Relaxed structures from a DFT study of Ta on Hf's site in HfO2 (Pca21)

They can include metastable forms and reference structures, such as a clean host or a free molecule. Learned potentials proposed many of the starting structures, and made any amorphous part.

A periodic cell (Hf103O208Ta, charge +1), relaxed in r2SCAN:
312
Lattice="-5.2462 -15.0904 0 0 5.0301 -15.1764 15.7386 0 5.0588" pbc="T T T"
O -3.847 -10.227 -13.939
O -1.224 -4.842 -13.914
O 1.403 -0.189 -13.912
O -1.219 0.206 -13.91
O 0.695 -7.895 -13.355
O -1.936 -7.193 -13.352
O 0.696 -2.865 -13.352
O -1.925 -2.161 -13.355
O 0.707 2.174 -13.365
O 3.317 2.874 -13.35
Hf -2.779 -8.893 -12.65
Hf 2.456 -8.888 -12.644
Hf -0.168 -6.201 -12.641
Hf -2.795 -3.853 -12.642
Hf 2.452 -3.857 -12.643
Hf -0.172 -1.169 -12.645
Hf 5.077 -1.172 -12.646
Hf 2.455 1.166 -12.642
Hf 5.087 3.857 -12.639
O -4.024 -10.251 -11.396
O 1.221 -10.255 -11.378
O -1.407 -9.863 -11.382
O 3.848 -9.864 -11.379
O 1.215 -5.224 -11.38
O 6.46 -5.226 -11.374
O -1.408 -4.834 -11.383
O 3.839 -4.835 -11.379
O 1.219 -0.192 -11.381
O 6.467 -0.199 -11.38
O 3.843 0.196 -11.379
O 9.091 0.189 -11.381
O 11.729 4.834 -11.382
O -3.34 -7.88 -10.867
O 1.926 -7.895 -10.825
O 7.183 -7.892 -10.825
O -0.703 -7.196 -10.826
O 4.553 -7.195 -10.821
O 1.926 -2.865 -10.821
O 7.18 -2.878 -10.817
O -0.698 -2.16 -10.825
O 4.551 -2.161 -10.822
O 9.789 -2.183 -10.835
O 1.924 2.166 -10.826
O 7.176 2.162 -10.822
O 12.423 2.165 -10.821
O 4.551 2.868 -10.822
O 9.8 2.867 -10.824
Hf -2.448 -11.236 -10.114
Hf 0.174 -8.886 -10.113
Hf 5.422 -8.888 -10.115
Ta 10.672 -8.89 -10.126
Hf -2.456 -6.199 -10.121
Hf 2.793 -6.202 -10.114
Hf 8.014 -6.2 -10.095
Hf 0.17 -3.855 -10.114
Hf 5.411 -3.855 -10.115
Hf 10.666 -3.862 -10.114
Hf 2.794 -1.171 -10.112
Hf 8.041 -1.174 -10.116
Hf 13.285 -1.173 -10.116
Hf 0.17 1.172 -10.112
Hf 5.42 1.17 -10.114
Hf 10.664 1.171 -10.117
Hf 8.045 3.857 -10.113
Hf 13.288 3.856 -10.121
O -3.84 -10.253 -8.86
O -1.214 -9.868 -8.853
O 9.343 -9.825 -8.891
O 1.405 -5.224 -8.852
O 6.654 -5.224 -8.851
O -1.22 -4.835 -8.854
O 9.279 -4.84 -8.852
O 6.654 -0.197 -8.851
O 11.901 -0.191 -8.851
O 9.278 0.194 -8.853
O 1.412 -10.255 -8.85
O 6.682 -10.239 -8.848
O 4.042 -9.867 -8.85
O 11.896 -5.231 -8.846
O 4.029 -4.835 -8.849
O 1.405 -0.194 -8.847
O 4.029 0.197 -8.849
O 11.158 -7.918 -8.382
O 0.698 -7.897 -8.294
O 5.944 -7.889 -8.297
O -1.926 -7.197 -8.306
O 3.319 -7.194 -8.293
O 8.559 -7.182 -8.282
O 0.696 -2.866 -8.291
O 5.944 -2.868 -8.291
O 11.191 -2.866 -8.302
O 3.321 -2.163 -8.293
O 8.571 -2.163 -8.295
O 0.699 2.165 -8.291
O 5.945 2.163 -8.293
O 11.198 2.171 -8.299
O 3.32 2.867 -8.291
O 8.571 2.866 -8.293
O 13.817 2.897 -8.296
Hf -0.168 -11.233 -7.586
Hf 5.079 -11.232 -7.581
Hf -2.791 -8.889 -7.59
Hf 2.454 -8.889 -7.584
Hf 7.692 -8.869 -7.571
Hf -0.172 -6.202 -7.59
Hf 5.069 -6.2 -7.581
Hf 10.32 -6.198 -7.587
Hf 2.451 -3.858 -7.587
Hf 7.698 -3.85 -7.582
Hf -0.172 -1.171 -7.582
Hf 5.075 -1.171 -7.585
Hf 10.325 -1.169 -7.585
Hf 2.453 1.172 -7.582
Hf 7.7 1.172 -7.586
Hf 12.947 1.18 -7.588
Hf 15.577 3.853 -7.584
O -4.027 -10.257 -6.325
O 1.216 -10.256 -6.32
O 6.46 -10.249 -6.319
O -1.406 -9.864 -6.324
O 3.838 -9.865 -6.32
O 9.086 -9.868 -6.342
O 1.217 -5.228 -6.324
O 6.463 -5.224 -6.322
O 11.704 -5.219 -6.323
O -1.406 -4.834 -6.325
O 3.839 -4.834 -6.32
O 9.09 -4.838 -6.328
O 1.216 -0.196 -6.31
O 6.466 -0.196 -6.321
O 11.714 -0.187 -6.325
O 3.841 0.195 -6.319
O 9.089 0.197 -6.323
O 14.335 0.201 -6.322
O -3.322 -12.931 -5.755
O -0.702 -12.223 -5.76
O -3.323 -7.898 -5.769
O 1.923 -7.899 -5.763
O 7.165 -7.895 -5.764
O -0.702 -7.193 -5.768
O 4.545 -7.193 -5.764
O 9.788 -7.202 -5.782
O 1.923 -2.868 -5.764
O 7.172 -2.868 -5.762
O 12.417 -2.862 -5.768
O -0.701 -2.161 -5.758
O 4.547 -2.161 -5.76
O 9.794 -2.161 -5.767
O 7.17 2.162 -5.764
O 12.418 2.169 -5.768
O 9.794 2.869 -5.764
O 15.045 2.87 -5.77
Hf -2.453 -11.231 -5.063
Hf 2.79 -11.233 -5.055
Hf 8.037 -11.229 -5.06
Hf 0.168 -8.887 -5.058
Hf 5.408 -8.89 -5.051
Hf 10.662 -8.889 -5.062
Hf -2.455 -6.201 -5.061
Hf 2.79 -6.203 -5.057
Hf 8.038 -6.197 -5.058
Hf 0.168 -3.862 -5.064
Hf 5.414 -3.858 -5.056
Hf 10.662 -3.853 -5.056
Hf 2.793 -1.175 -5.056
Hf 8.039 -1.169 -5.057
Hf 13.287 -1.167 -5.057
Hf 0.168 1.173 -5.052
Hf 5.417 1.171 -5.058
Hf 10.662 1.173 -5.056
O -3.85 -10.263 -3.792
O 1.4 -10.256 -3.791
O 6.65 -10.255 -3.792
O -1.224 -9.868 -3.793
O 4.024 -9.866 -3.79
O 9.274 -9.864 -3.802
O 1.4 -5.227 -3.794
O 6.65 -5.225 -3.793
O 11.897 -5.223 -3.795
O -1.223 -4.832 -3.793
O 4.025 -4.835 -3.792
O 9.273 -4.836 -3.797
O 1.408 -0.203 -3.767
O 6.647 -0.196 -3.791
O 11.897 -0.193 -3.793
O 4.022 0.203 -3.787
O 9.272 0.197 -3.793
O 14.521 0.197 -3.789
O -4.546 -12.929 -3.224
O 0.691 -12.926 -3.234
O -1.94 -12.219 -3.223
O 3.318 -12.224 -3.233
O 8.568 -12.222 -3.237
O 0.694 -7.898 -3.234
O 5.941 -7.897 -3.233
O 11.194 -7.894 -3.25
O -1.927 -7.195 -3.236
O 3.318 -7.193 -3.233
O 8.569 -7.195 -3.242
O 0.694 -2.868 -3.241
O 5.941 -2.868 -3.232
O 11.189 -2.866 -3.235
O 3.321 -2.164 -3.235
O 8.566 -2.163 -3.236
O 13.813 -2.16 -3.234
O 11.19 2.164 -3.233
Hf -2.788 -13.916 -2.533
Hf -0.172 -11.229 -2.528
Hf 5.073 -11.233 -2.525
Hf 10.32 -11.232 -2.531
Hf -2.792 -8.887 -2.53
Hf 2.45 -8.889 -2.527
Hf 7.697 -8.887 -2.529
Hf -0.172 -6.201 -2.529
Hf 5.074 -6.202 -2.527
Hf 10.322 -6.2 -2.533
Hf 2.452 -3.862 -2.535
Hf 7.698 -3.857 -2.528
Hf 12.945 -3.857 -2.53
Hf -0.18 -1.185 -2.536
Hf 5.073 -1.174 -2.528
Hf 10.319 -1.171 -2.528
Hf 7.694 1.173 -2.527
Hf 12.944 1.173 -2.527
O 1.211 -10.258 -1.26
O 6.464 -10.257 -1.259
O -1.407 -9.865 -1.262
O 3.839 -9.863 -1.26
O 9.086 -9.867 -1.266
O 1.218 -5.219 -1.264
O 6.464 -5.227 -1.264
O 11.71 -5.226 -1.265
O -1.405 -4.832 -1.263
O 3.838 -4.83 -1.261
O 9.087 -4.835 -1.266
O 6.452 -0.192 -1.261
O 11.708 -0.194 -1.264
O 3.812 0.181 -1.259
O 9.081 0.196 -1.262
O 14.332 0.198 -1.258
O 1.152 -0.136 -1.229
O 1.916 -12.923 -0.705
O 7.173 -12.928 -0.7
O -0.727 -12.24 -0.714
O 4.546 -12.224 -0.703
O 9.797 -12.222 -0.699
O 1.923 -7.896 -0.705
O 7.171 -7.898 -0.706
O -0.699 -7.19 -0.706
O 4.549 -7.19 -0.701
O 9.794 -7.194 -0.712
O 7.171 -2.867 -0.705
O 12.418 -2.868 -0.703
O 1.911 -2.842 -0.728
O -0.701 -2.155 -0.711
O 4.55 -2.165 -0.699
O 9.794 -2.162 -0.705
O -3.359 -12.966 -0.65
Hf 0.171 -13.918 0.005
Hf 5.414 -13.919 0.001
Hf -2.449 -11.224 0.009
Hf 2.793 -11.23 0.004
Hf 8.037 -11.231 0.001
Hf 0.171 -8.884 0.003
Hf 5.417 -8.888 0.004
Hf 10.662 -8.884 -0.007
Hf 2.794 -6.202 0.002
Hf 8.039 -6.203 0
Hf 0.168 -3.859 -0.004
Hf 5.42 -3.864 0.002
Hf 10.661 -3.859 0
Hf 2.808 -1.19 0.016
Hf 8.039 -1.173 0.003
Hf 13.28 -1.17 -0.001
O -1.213 -14.896 1.272
O 1.404 -10.254 1.268
O 6.656 -10.257 1.272
O 4.029 -9.864 1.269
O 9.277 -9.862 1.265
O 6.65 -5.228 1.267
O 11.894 -5.231 1.265
O 4.026 -4.831 1.269
O 9.273 -4.837 1.265
O 6.653 -0.195 1.269
O 11.895 -0.194 1.266
O 9.275 0.196 1.268
O 14.517 0.195 1.277
O 5.951 -12.926 1.827
O 3.323 -12.224 1.825
O 8.58 -12.221 1.839
O 5.948 -7.902 1.831
O 11.191 -7.905 1.823
O 3.321 -7.191 1.825
O 8.568 -7.199 1.821
O 5.944 -2.869 1.826
O 11.191 -2.87 1.825
O 8.569 -2.163 1.825
O 13.808 -2.154 1.836
Hf 7.696 -13.913 2.527
Hf 5.074 -11.231 2.533
Hf 10.334 -11.22 2.504
Hf 7.701 -8.892 2.538
Hf 10.32 -6.206 2.527
Hf 7.701 -3.86 2.532
Hf 12.941 -3.863 2.529
Hf 10.323 -1.173 2.53
O 11.71 -10.284 3.802
O 9.092 -9.929 3.799
O 11.711 -5.229 3.796
O 14.369 0.241 3.824
O 9.834 -12.319 4.4
O 12.419 -7.908 4.353

A periodic cell (Hf103O208Ta, net moment 1 μB), relaxed in r2SCAN:
312
Lattice="-5.2462 -15.0904 0 0 5.0301 -15.1764 15.7386 0 5.0588" pbc="T T T"
O -3.855 -10.234 -13.933
O -1.219 -4.838 -13.911
O 1.403 -0.194 -13.91
O -1.219 0.2 -13.911
O 0.696 -7.898 -13.352
O 0.696 -2.867 -13.352
O -1.925 -2.161 -13.353
O 0.698 2.172 -13.355
O -1.924 -7.187 -13.343
O 3.315 2.875 -13.347
Hf -2.793 -8.883 -12.651
Hf 2.452 -8.888 -12.646
Hf -0.168 -6.201 -12.643
Hf -2.794 -3.855 -12.643
Hf 2.453 -3.858 -12.645
Hf -0.171 -1.17 -12.646
Hf 5.076 -1.172 -12.645
Hf 2.451 1.173 -12.646
Hf 5.076 3.86 -12.645
O -4.026 -10.256 -11.392
O 1.219 -10.255 -11.38
O -1.406 -9.86 -11.382
O 3.843 -9.864 -11.381
O 1.218 -5.224 -11.379
O 6.464 -5.226 -11.381
O -1.405 -4.833 -11.38
O 3.84 -4.834 -11.38
O 1.217 -0.193 -11.382
O 6.464 -0.196 -11.38
O 3.841 0.197 -11.381
O 9.088 0.194 -11.38
O 11.717 4.833 -11.384
O -3.329 -7.89 -10.841
O 1.924 -7.897 -10.823
O 7.166 -7.9 -10.822
O -0.698 -7.191 -10.819
O 4.546 -7.193 -10.822
O 1.925 -2.866 -10.823
O 7.175 -2.871 -10.82
O -0.698 -2.161 -10.823
O 4.55 -2.162 -10.822
O 9.793 -2.169 -10.824
O 1.927 2.163 -10.822
O 7.173 2.162 -10.822
O 12.42 2.165 -10.82
O 4.55 2.87 -10.823
O 9.795 2.869 -10.823
Hf -2.452 -11.231 -10.119
Hf 0.17 -8.888 -10.115
Hf 5.416 -8.89 -10.118
Ta 10.692 -8.899 -10.116
Hf -2.454 -6.2 -10.118
Hf 2.793 -6.201 -10.115
Hf 8.043 -6.214 -10.105
Hf 0.17 -3.856 -10.115
Hf 5.417 -3.86 -10.116
Hf 10.664 -3.863 -10.113
Hf 2.794 -1.171 -10.116
Hf 8.04 -1.173 -10.115
Hf 13.285 -1.173 -10.116
Hf 0.169 1.176 -10.119
Hf 5.417 1.172 -10.116
Hf 10.665 1.174 -10.116
Hf 8.04 3.859 -10.115
Hf 13.294 3.869 -10.123
O -3.841 -10.254 -8.856
O 1.404 -10.256 -8.851
O 6.652 -10.254 -8.854
O -1.219 -9.865 -8.85
O 4.027 -9.864 -8.851
O 9.275 -9.831 -8.874
O 1.404 -5.225 -8.85
O 6.65 -5.225 -8.852
O -1.22 -4.834 -8.851
O 4.027 -4.834 -8.851
O 1.404 -0.195 -8.852
O 6.651 -0.195 -8.851
O 11.899 -0.192 -8.851
O 4.029 0.195 -8.852
O 9.276 0.196 -8.852
O 11.901 -5.219 -8.848
O 9.277 -4.833 -8.845
O 0.696 -7.897 -8.292
O 5.941 -7.896 -8.295
O 11.194 -7.884 -8.34
O -1.928 -7.194 -8.296
O 3.318 -7.192 -8.291
O 8.557 -7.178 -8.273
O 0.696 -2.867 -8.292
O 5.943 -2.867 -8.292
O 11.19 -2.864 -8.295
O 3.319 -2.162 -8.293
O 8.566 -2.161 -8.291
O 0.697 2.165 -8.297
O 5.942 2.163 -8.292
O 11.19 2.164 -8.292
O 3.321 2.867 -8.296
O 8.567 2.868 -8.293
O 13.814 2.883 -8.297
Hf -0.173 -11.232 -7.585
Hf 5.076 -11.23 -7.587
Hf -2.794 -8.889 -7.585
Hf 2.451 -8.888 -7.586
Hf 7.696 -8.884 -7.588
Hf -0.172 -6.201 -7.586
Hf 5.075 -6.2 -7.587
Hf 10.323 -6.204 -7.587
Hf 2.452 -3.858 -7.585
Hf 7.699 -3.859 -7.586
Hf -0.172 -1.171 -7.588
Hf 5.075 -1.172 -7.586
Hf 10.322 -1.17 -7.586
Hf 2.452 1.172 -7.59
Hf 7.698 1.173 -7.586
Hf 12.946 1.178 -7.59
Hf 15.564 3.869 -7.599
O -4.031 -10.257 -6.322
O 1.216 -10.256 -6.321
O 6.464 -10.254 -6.323
O -1.409 -9.868 -6.319
O 3.84 -9.864 -6.322
O 9.088 -9.865 -6.331
O 1.216 -5.226 -6.321
O 6.464 -5.225 -6.322
O 11.709 -5.223 -6.321
O -1.406 -4.835 -6.321
O 3.84 -4.834 -6.321
O 9.088 -4.83 -6.318
O 1.218 -0.197 -6.321
O 6.463 -0.195 -6.322
O 11.712 -0.191 -6.324
O 3.84 0.195 -6.323
O 9.087 0.197 -6.322
O 14.333 0.198 -6.324
O -3.321 -12.928 -5.773
O -0.7 -12.223 -5.76
O -3.323 -7.897 -5.764
O 1.924 -7.898 -5.762
O 7.171 -7.898 -5.761
O -0.7 -7.195 -5.765
O 4.548 -7.192 -5.763
O 9.796 -7.193 -5.764
O 1.925 -2.868 -5.761
O 7.171 -2.867 -5.763
O 12.417 -2.865 -5.764
O -0.698 -2.163 -5.764
O 4.547 -2.161 -5.761
O 9.796 -2.159 -5.762
O 7.17 2.163 -5.763
O 12.418 2.165 -5.766
O 9.794 2.869 -5.764
O 15.042 2.871 -5.774
Hf -2.458 -11.237 -5.051
Hf 2.792 -11.232 -5.057
Hf 8.04 -11.23 -5.061
Hf 0.168 -8.89 -5.056
Hf 5.415 -8.888 -5.057
Hf 10.663 -8.89 -5.061
Hf -2.454 -6.202 -5.057
Hf 2.792 -6.202 -5.057
Hf 8.04 -6.201 -5.058
Hf 0.17 -3.857 -5.055
Hf 5.416 -3.858 -5.056
Hf 10.661 -3.857 -5.056
Hf 2.792 -1.17 -5.056
Hf 8.039 -1.171 -5.058
Hf 13.286 -1.169 -5.059
Hf 0.17 1.175 -5.062
Hf 5.414 1.171 -5.057
Hf 10.662 1.173 -5.058
O -3.843 -10.253 -3.789
O 1.403 -10.257 -3.791
O 6.651 -10.256 -3.794
O -1.219 -9.868 -3.79
O 4.027 -9.865 -3.792
O 9.274 -9.863 -3.797
O 1.404 -5.226 -3.792
O 6.651 -5.226 -3.793
O 11.897 -5.225 -3.792
O -1.219 -4.835 -3.792
O 4.027 -4.835 -3.792
O 9.274 -4.835 -3.791
O 1.398 -0.195 -3.787
O 6.649 -0.196 -3.793
O 11.897 -0.195 -3.794
O 4.022 0.197 -3.793
O 9.273 0.197 -3.793
O 14.52 0.197 -3.795
O -4.539 -12.909 -3.263
O 0.695 -12.93 -3.232
O -1.931 -12.226 -3.224
O 3.319 -12.223 -3.234
O 8.567 -12.223 -3.241
O 0.696 -7.899 -3.234
O 5.942 -7.899 -3.233
O 11.191 -7.897 -3.24
O -1.927 -7.197 -3.235
O 3.319 -7.193 -3.233
O 8.566 -7.193 -3.234
O 0.697 -2.865 -3.231
O 5.943 -2.869 -3.233
O 11.189 -2.867 -3.232
O 3.319 -2.162 -3.232
O 8.566 -2.162 -3.234
O 13.812 -2.161 -3.235
O 11.189 2.163 -3.235
Hf -2.809 -13.923 -2.519
Hf -0.174 -11.235 -2.525
Hf 5.075 -11.232 -2.528
Hf 10.32 -11.231 -2.531
Hf -2.793 -8.891 -2.526
Hf 2.451 -8.889 -2.527
Hf 7.697 -8.888 -2.529
Hf -0.172 -6.203 -2.528
Hf 5.075 -6.202 -2.528
Hf 10.322 -6.203 -2.528
Hf 2.452 -3.859 -2.528
Hf 7.699 -3.859 -2.527
Hf 12.945 -3.857 -2.527
Hf -0.17 -1.165 -2.524
Hf 5.076 -1.169 -2.531
Hf 10.321 -1.171 -2.528
Hf 7.698 1.171 -2.528
Hf 12.944 1.173 -2.53
O 1.216 -10.258 -1.261
O 6.463 -10.256 -1.263
O -1.407 -9.867 -1.26
O 3.84 -9.865 -1.262
O 9.086 -9.863 -1.263
O 1.217 -5.229 -1.264
O 6.465 -5.228 -1.263
O 11.71 -5.226 -1.262
O -1.406 -4.836 -1.263
O 3.842 -4.836 -1.264
O 9.088 -4.835 -1.262
O 6.468 -0.199 -1.264
O 11.71 -0.195 -1.264
O 3.85 0.194 -1.266
O 9.088 0.196 -1.263
O 14.332 0.195 -1.266
O 1.242 -0.22 -1.247
O -3.323 -12.967 -0.672
O 1.923 -12.927 -0.706
O 7.171 -12.926 -0.707
O -0.707 -12.227 -0.701
O 4.547 -12.223 -0.705
O 9.79 -12.224 -0.714
O 1.925 -7.899 -0.704
O 7.171 -7.898 -0.705
O -0.7 -7.194 -0.705
O 4.549 -7.193 -0.703
O 9.795 -7.194 -0.705
O 1.932 -2.878 -0.7
O 7.173 -2.87 -0.703
O 12.418 -2.868 -0.703
O -0.698 -2.164 -0.71
O 4.551 -2.165 -0.706
O 9.795 -2.162 -0.704
Hf 0.171 -13.921 -0.001
Hf 5.417 -13.918 0.002
Hf -2.455 -11.234 0.01
Hf 2.793 -11.232 0.002
Hf 8.039 -11.232 0
Hf 0.169 -8.889 0.002
Hf 5.417 -8.888 0.003
Hf 10.662 -8.89 0.004
Hf 2.793 -6.202 0.001
Hf 8.041 -6.204 0.002
Hf 0.171 -3.857 -0.001
Hf 5.418 -3.861 0.001
Hf 10.663 -3.859 0.002
Hf 2.803 -1.178 -0.003
Hf 8.04 -1.172 0.001
Hf 13.286 -1.17 0.001
O -1.223 -14.893 1.265
O 1.405 -10.255 1.268
O 6.654 -10.255 1.267
O 4.029 -9.865 1.267
O 9.277 -9.87 1.271
O 6.651 -5.226 1.267
O 11.897 -5.226 1.268
O 4.027 -4.833 1.267
O 9.274 -4.836 1.267
O 6.649 -0.196 1.266
O 11.897 -0.194 1.265
O 9.273 0.196 1.266
O 14.52 0.198 1.264
O 5.943 -12.926 1.823
O 3.319 -12.223 1.824
O 8.568 -12.226 1.821
O 5.946 -7.899 1.827
O 11.19 -7.899 1.827
O 3.32 -7.192 1.825
O 8.567 -7.197 1.824
O 5.941 -2.868 1.826
O 11.19 -2.867 1.826
O 8.567 -2.163 1.825
O 13.814 -2.158 1.828
Hf 7.702 -13.918 2.53
Hf 5.076 -11.232 2.533
Hf 10.318 -11.243 2.536
Hf 7.701 -8.894 2.536
Hf 10.321 -6.203 2.532
Hf 7.699 -3.859 2.532
Hf 12.946 -3.856 2.533
Hf 10.322 -1.171 2.53
O 11.711 -10.278 3.804
O 9.092 -9.886 3.803
O 11.71 -5.226 3.797
O 14.348 0.213 3.794
O 9.783 -12.272 4.378
O 12.417 -7.903 4.354
